Relaxed surfaces of Ni2Sn (P63/mmc)

Miller indices refer to the conventional cell with roughly a = 4.3 Å, c = 5.2 Å. A slab's termination, or an adsorbate's site, needn't be the most stable one. Unless it was free, the lattice is the bulk crystal's, which may come from another functional.

A (11-20) slab (16 Ni and 8 Sn atoms), relaxed in RPBE:
24
Lattice="5.3454 0 0 0 7.506 0 0 0 20.7804" pbc="T T F"
Sn 4.009 2.296 6.886
Sn 1.336 5.21 6.886
Ni 1.336 2.623 7.167
Ni 4.009 4.883 7.167
Ni 0 0 7.4
Ni 2.673 0 7.4
Sn 1.336 1.242 9.304
Ni 4.009 1.335 9.301
Ni 0 3.753 9.265
Ni 2.673 3.753 9.265
Ni 1.336 6.172 9.301
Sn 4.009 6.264 9.304
Ni 0 0 11.515
Ni 2.673 0 11.515
Ni 1.336 2.418 11.479
Sn 4.009 2.511 11.476
Sn 1.336 4.995 11.476
Ni 4.009 5.088 11.479
Ni 0 3.753 13.38
Ni 2.673 3.753 13.38
Ni 4.009 1.13 13.613
Ni 1.336 6.376 13.613
Sn 1.336 1.457 13.894
Sn 4.009 6.049 13.894

A (11-20) slab with O added as an adsorbate (16 Ni, 1 O and 8 Sn atoms), relaxed in RPBE with the first 12 atoms held:
25
Lattice="5.3454 0 0 0 7.506 0 0 0 20.7804" pbc="T T F"
Sn 4.009 2.296 5.636
Sn 1.336 5.21 5.636
Ni 1.336 2.623 5.917
Ni 4.009 4.883 5.917
Ni 0 0 6.15
Ni 2.673 0 6.15
Ni 0 3.753 8.015
Ni 2.673 3.753 8.015
Sn 1.336 1.242 8.054
Ni 4.009 1.335 8.051
Ni 1.336 6.172 8.051
Sn 4.009 6.264 8.054
Ni 2.657 0.101 10.123
Ni 5.326 0.11 10.081
Sn 4.045 2.705 10.134
Ni 1.344 2.623 10.164
Sn 1.43 5.156 10.355
Ni 4.065 5.438 10.591
Ni 4.044 0.938 12.096
Ni 2.711 3.515 12.185
Ni 5.33 3.763 12.214
Ni 0.407 6.457 12.33
Sn 1.322 1.331 12.413
Sn 3.18 6.109 13.129
O 3.993 4.085 13.464

A (11-20) slab with O added as an adsorbate (16 Ni, 1 O and 8 Sn atoms), relaxed in RPBE with the first 12 atoms held:
25
Lattice="5.3454 0 0 0 7.506 0 0 0 20.7804" pbc="T T F"
Sn 4.009 2.296 5.636
Sn 1.336 5.21 5.636
Ni 1.336 2.623 5.917
Ni 4.009 4.883 5.917
Ni 0 0 6.15
Ni 2.673 0 6.15
Ni 0 3.753 8.015
Ni 2.673 3.753 8.015
Sn 1.336 1.242 8.054
Ni 4.009 1.335 8.051
Ni 1.336 6.172 8.051
Sn 4.009 6.264 8.054
Sn 4.009 2.655 10.121
Ni 1.336 2.5 10.207
Sn 1.336 5.061 10.244
Ni 2.699 0.079 10.266
Ni 5.319 0.079 10.266
Ni 4.009 5.242 10.382
Ni 0.032 3.762 12.241
Ni 2.641 3.762 12.241
Sn 1.336 1.199 12.424
Ni 4.009 1.526 12.403
Ni 1.336 6.136 12.513
Sn 4.009 6.343 12.735
O 4.009 3.145 13.367

A (11-20) slab with CO added as an adsorbate (1 C, 16 Ni, 1 O and 8 Sn atoms), relaxed in RPBE with the first 12 atoms held:
26
Lattice="5.3454 0 0 0 7.506 0 0 0 20.7804" pbc="T T F"
Sn 4.009 2.296 5.636
Sn 1.336 5.21 5.636
Ni 1.336 2.623 5.917
Ni 4.009 4.883 5.917
Ni 0 0 6.15
Ni 2.673 0 6.15
Ni 0 3.753 8.015
Ni 2.673 3.753 8.015
Sn 1.336 1.242 8.054
Ni 4.009 1.335 8.051
Ni 1.336 6.172 8.051
Sn 4.009 6.264 8.054
Sn 1.336 4.915 10.158
Ni 4.009 4.992 10.195
Ni 1.336 2.339 10.293
Sn 4.009 2.452 10.256
Ni 0.013 7.438 10.282
Ni 2.66 7.438 10.282
Ni 0.047 3.784 12.263
Ni 2.626 3.784 12.263
Ni 4.009 1.279 12.459
Ni 1.336 6.052 12.468
Sn 4.009 6.2 12.462
Sn 1.336 1.24 12.64
C 1.336 4.464 13.614
O 1.336 4.348 14.802

A (11-20) slab with CO added as an adsorbate (1 C, 16 Ni, 1 O and 8 Sn atoms), relaxed in RPBE with the first 12 atoms held:
26
Lattice="5.3454 0 0 0 7.506 0 0 0 20.7804" pbc="T T F"
Sn 4.009 2.296 5.636
Sn 1.336 5.21 5.636
Ni 1.336 2.623 5.917
Ni 4.009 4.883 5.917
Ni 0 0 6.15
Ni 2.673 0 6.15
Ni 0 3.753 8.015
Ni 2.673 3.753 8.015
Sn 1.336 1.242 8.054
Ni 4.009 1.335 8.051
Ni 1.336 6.172 8.051
Sn 4.009 6.264 8.054
Ni 5.303 0.206 10.128
Ni 1.389 2.638 10.124
Sn 4.05 2.74 10.096
Ni 2.691 0.144 10.203
Sn 1.451 5.182 10.374
Ni 4.122 5.429 10.563
Ni 2.811 3.608 12.235
Ni 5.339 3.686 12.175
Ni 4.092 1.322 12.347
Ni 0.38 6.524 12.307
Sn 1.388 1.356 12.374
Sn 3.18 6.261 12.916
C 4.131 2.923 13.535
O 4.177 2.983 14.727

A (11-20) slab (16 Ni and 8 Sn atoms), relaxed in RPBE with the first 12 atoms held:
24
Lattice="5.3454 0 0 0 7.506 0 0 0 20.7804" pbc="T T F"
Sn 4.009 2.296 5.636
Sn 1.336 5.21 5.636
Ni 1.336 2.623 5.917
Ni 4.009 4.883 5.917
Ni 0 0 6.15
Ni 2.673 0 6.15
Ni 0 3.753 8.015
Ni 2.673 3.753 8.015
Sn 1.336 1.242 8.054
Ni 4.009 1.335 8.051
Ni 1.336 6.172 8.051
Sn 4.009 6.264 8.054
Ni 5.323 0.145 10.091
Sn 4.072 2.688 10.143
Ni 2.664 0.068 10.225
Ni 1.392 2.512 10.18
Sn 1.504 5.087 10.292
Ni 4.188 5.378 10.507
Ni 2.787 3.668 12.131
Ni 0.06 3.772 12.106
Ni 4.15 1.092 12.197
Ni 0.56 6.505 12.243
Sn 1.439 1.426 12.557
Sn 3.33 6.147 12.876

A (0001) slab (16 Ni and 8 Sn atoms), relaxed in RPBE with the first 10 atoms held:
24
Lattice="4.3336 0 0 0 7.506 0 0 0 24.9709" pbc="T T F"
Sn 2.167 1.251 11.149
Ni 0 2.502 11.149
Sn 0 5.004 11.149
Ni 2.167 6.255 11.149
Ni 0 0 12.485
Ni 2.167 3.753 12.485
Ni 2.167 1.251 13.822
Sn 0 2.502 13.822
Ni 0 5.004 13.822
Sn 2.167 6.255 13.822
Ni 0 7.193 7.631
Sn 2.167 5.799 7.902
Sn 0 2.233 8.378
Ni 2.167 0.772 8.641
Ni 0 4.745 8.622
Ni 2.167 3.658 9.765
Ni 0 7.476 9.99
Ni 2.167 3.783 14.981
Ni 0 0.095 15.206
Ni 0 2.981 16.33
Ni 2.167 6.514 16.349
Sn 2.167 1.52 16.593
Sn 0 5.46 17.069
Ni 2.167 4.066 17.34

A (0001) slab with O added as an adsorbate (32 Ni, 1 O and 16 Sn atoms), relaxed in RPBE with the first 34 atoms held:
49
Lattice="4.3336 7.506 0 -4.3336 7.506 0 0 0 24.9709" pbc="T T F"
Ni 0 7.193 6.381
Ni 0 14.699 6.381
Sn -2.167 5.799 6.652
Sn 2.167 5.799 6.652
Sn 0 2.233 7.128
Sn 0 9.739 7.128
Ni 0 4.745 7.372
Ni -2.167 8.278 7.391
Ni 2.167 8.278 7.391
Ni 0 12.251 7.372
Ni -2.167 11.164 8.515
Ni 2.167 11.164 8.515
Ni 0 7.476 8.74
Ni 0 14.982 8.74
Ni 0 2.502 9.899
Sn 0 5.004 9.899
Ni -2.167 6.255 9.899
Ni 2.167 6.255 9.899
Sn -2.167 8.757 9.899
Sn 2.167 8.757 9.899
Ni 0 10.008 9.899
Sn 0 12.51 9.899
Ni 0 0 11.235
Ni -2.167 3.753 11.235
Ni 2.167 3.753 11.235
Ni 0 7.506 11.235
Sn 0 2.502 12.572
Ni 0 5.004 12.572
Sn -2.167 6.255 12.572
Sn 2.167 6.255 12.572
Ni -2.167 8.757 12.572
Ni 2.167 8.757 12.572
Sn 0 10.008 12.572
Ni 0 12.51 12.572
Ni 2.204 11.174 13.745
Ni 2.127 3.74 13.795
Ni -0.043 7.481 13.875
Ni 4.16 7.519 13.911
Ni -2.8 5.869 14.996
Ni 1.953 6.074 15.096
Ni -0.36 9.998 15.125
Ni -0.353 2.509 15.271
Sn -2.305 8.331 15.278
Sn -0.378 5.135 15.391
Sn 1.854 8.614 15.354
Ni 1.767 11.123 16.084
Ni 1.697 3.694 16.194
Sn -0.432 12.432 16.199
O 0.943 2.064 16.606

A (0001) slab with O added as an adsorbate (32 Ni, 1 O and 16 Sn atoms), relaxed in RPBE with the first 34 atoms held:
49
Lattice="4.3336 7.506 0 -4.3336 7.506 0 0 0 24.9709" pbc="T T F"
Ni 0 7.193 6.381
Ni 0 14.699 6.381
Sn -2.167 5.799 6.652
Sn 2.167 5.799 6.652
Sn 0 2.233 7.128
Sn 0 9.739 7.128
Ni 0 4.745 7.372
Ni -2.167 8.278 7.391
Ni 2.167 8.278 7.391
Ni 0 12.251 7.372
Ni -2.167 11.164 8.515
Ni 2.167 11.164 8.515
Ni 0 7.476 8.74
Ni 0 14.982 8.74
Ni 0 2.502 9.899
Sn 0 5.004 9.899
Ni -2.167 6.255 9.899
Ni 2.167 6.255 9.899
Sn -2.167 8.757 9.899
Sn 2.167 8.757 9.899
Ni 0 10.008 9.899
Sn 0 12.51 9.899
Ni 0 0 11.235
Ni -2.167 3.753 11.235
Ni 2.167 3.753 11.235
Ni 0 7.506 11.235
Sn 0 2.502 12.572
Ni 0 5.004 12.572
Sn -2.167 6.255 12.572
Sn 2.167 6.255 12.572
Ni -2.167 8.757 12.572
Ni 2.167 8.757 12.572
Sn 0 10.008 12.572
Ni 0 12.51 12.572
Ni -2.17 11.218 13.802
Ni 2.17 11.218 13.802
Ni 0 0.033 13.938
Ni 0 7.554 13.875
Ni -2.425 6.019 15.116
Ni 2.425 6.019 15.116
Ni 0 10.027 15.129
Ni 0 2.305 15.248
Sn 0 5.267 15.239
Sn -2.095 8.561 15.317
Sn 2.095 8.561 15.317
Ni -1.989 3.585 16.223
Ni 1.989 3.585 16.223
Sn 0 12.29 16.243
O 0 3.606 16.659

A (0001) slab with CO added as an adsorbate (1 C, 32 Ni, 1 O and 16 Sn atoms), relaxed in RPBE with the first 34 atoms held:
50
Lattice="4.3336 7.506 0 -4.3336 7.506 0 0 0 24.9709" pbc="T T F"
Ni 0 7.193 6.381
Ni 0 14.699 6.381
Sn -2.167 5.799 6.652
Sn 2.167 5.799 6.652
Sn 0 2.233 7.128
Sn 0 9.739 7.128
Ni 0 4.745 7.372
Ni -2.167 8.278 7.391
Ni 2.167 8.278 7.391
Ni 0 12.251 7.372
Ni -2.167 11.164 8.515
Ni 2.167 11.164 8.515
Ni 0 7.476 8.74
Ni 0 14.982 8.74
Ni 0 2.502 9.899
Sn 0 5.004 9.899
Ni -2.167 6.255 9.899
Ni 2.167 6.255 9.899
Sn -2.167 8.757 9.899
Sn 2.167 8.757 9.899
Ni 0 10.008 9.899
Sn 0 12.51 9.899
Ni 0 0 11.235
Ni -2.167 3.753 11.235
Ni 2.167 3.753 11.235
Ni 0 7.506 11.235
Sn 0 2.502 12.572
Ni 0 5.004 12.572
Sn -2.167 6.255 12.572
Sn 2.167 6.255 12.572
Ni -2.167 8.757 12.572
Ni 2.167 8.757 12.572
Sn 0 10.008 12.572
Ni 0 12.51 12.572
Ni -2.174 3.772 13.844
Ni -2.169 11.252 13.757
Ni -0.007 7.522 13.977
Ni 4.319 7.522 13.978
Ni 0.001 2.637 15.11
Ni -2.186 6.272 15.081
Ni 2.151 6.273 15.103
Ni -0.032 10.141 15.11
Sn 2.152 8.796 15.336
Sn -2.182 8.767 15.37
Sn -0.032 5.144 15.607
Sn -0.002 12.646 15.613
Ni 2.147 3.798 16.101
Ni 2.151 11.273 16.299
C 2.156 11.183 18.071
O 2.161 11.12 19.229

A (0001) slab with CO added as an adsorbate (1 C, 32 Ni, 1 O and 16 Sn atoms), relaxed in RPBE with the first 34 atoms held:
50
Lattice="4.3336 7.506 0 -4.3336 7.506 0 0 0 24.9709" pbc="T T F"
Ni 0 7.193 6.381
Ni 0 14.699 6.381
Sn -2.167 5.799 6.652
Sn 2.167 5.799 6.652
Sn 0 2.233 7.128
Sn 0 9.739 7.128
Ni 0 4.745 7.372
Ni -2.167 8.278 7.391
Ni 2.167 8.278 7.391
Ni 0 12.251 7.372
Ni -2.167 11.164 8.515
Ni 2.167 11.164 8.515
Ni 0 7.476 8.74
Ni 0 14.982 8.74
Ni 0 2.502 9.899
Sn 0 5.004 9.899
Ni -2.167 6.255 9.899
Ni 2.167 6.255 9.899
Sn -2.167 8.757 9.899
Sn 2.167 8.757 9.899
Ni 0 10.008 9.899
Sn 0 12.51 9.899
Ni 0 0 11.235
Ni -2.167 3.753 11.235
Ni 2.167 3.753 11.235
Ni 0 7.506 11.235
Sn 0 2.502 12.572
Ni 0 5.004 12.572
Sn -2.167 6.255 12.572
Sn 2.167 6.255 12.572
Ni -2.167 8.757 12.572
Ni 2.167 8.757 12.572
Sn 0 10.008 12.572
Ni 0 12.51 12.572
Ni -2.162 11.241 13.743
Ni 2.179 11.184 13.748
Ni -0.063 7.454 13.911
Ni 4.167 7.563 13.961
Ni -2.69 5.978 15.037
Ni 1.995 6.035 15.094
Ni -0.249 10.021 15.126
Sn -2.303 8.516 15.237
Sn -0.31 5.043 15.33
Sn 1.91 8.589 15.358
Ni -0.234 2.366 15.669
Ni 1.885 11.131 16.102
Ni 1.78 3.54 16.176
Sn -0.352 12.412 16.159
C 0.566 2.767 17.377
O 0.336 2.557 18.516

A (0001) slab (32 Ni and 16 Sn atoms), relaxed in RPBE with the first 34 atoms held:
48
Lattice="4.3336 7.506 0 -4.3336 7.506 0 0 0 24.9709" pbc="T T F"
Ni 0 7.193 6.381
Ni 0 14.699 6.381
Sn -2.167 5.799 6.652
Sn 2.167 5.799 6.652
Sn 0 2.233 7.128
Sn 0 9.739 7.128
Ni 0 4.745 7.372
Ni -2.167 8.278 7.391
Ni 2.167 8.278 7.391
Ni 0 12.251 7.372
Ni -2.167 11.164 8.515
Ni 2.167 11.164 8.515
Ni 0 7.476 8.74
Ni 0 14.982 8.74
Ni 0 2.502 9.899
Sn 0 5.004 9.899
Ni -2.167 6.255 9.899
Ni 2.167 6.255 9.899
Sn -2.167 8.757 9.899
Sn 2.167 8.757 9.899
Ni 0 10.008 9.899
Sn 0 12.51 9.899
Ni 0 0 11.235
Ni -2.167 3.753 11.235
Ni 2.167 3.753 11.235
Ni 0 7.506 11.235
Sn 0 2.502 12.572
Ni 0 5.004 12.572
Sn -2.167 6.255 12.572
Sn 2.167 6.255 12.572
Ni -2.167 8.757 12.572
Ni 2.167 8.757 12.572
Sn 0 10.008 12.572
Ni 0 12.51 12.572
Ni -2.167 3.785 13.725
Ni 2.166 3.786 13.725
Ni -0.001 0.103 13.947
Ni -0.001 7.608 13.947
Ni -0.001 3.023 15.076
Ni -2.168 6.557 15.098
Ni 2.165 6.556 15.098
Ni -0.001 10.528 15.076
Sn -2.168 9.063 15.34
Sn 2.166 9.063 15.341
Sn -0.001 5.501 15.817
Sn -0.001 13.007 15.816
Ni -2.168 4.106 16.076
Ni 2.166 4.106 16.077
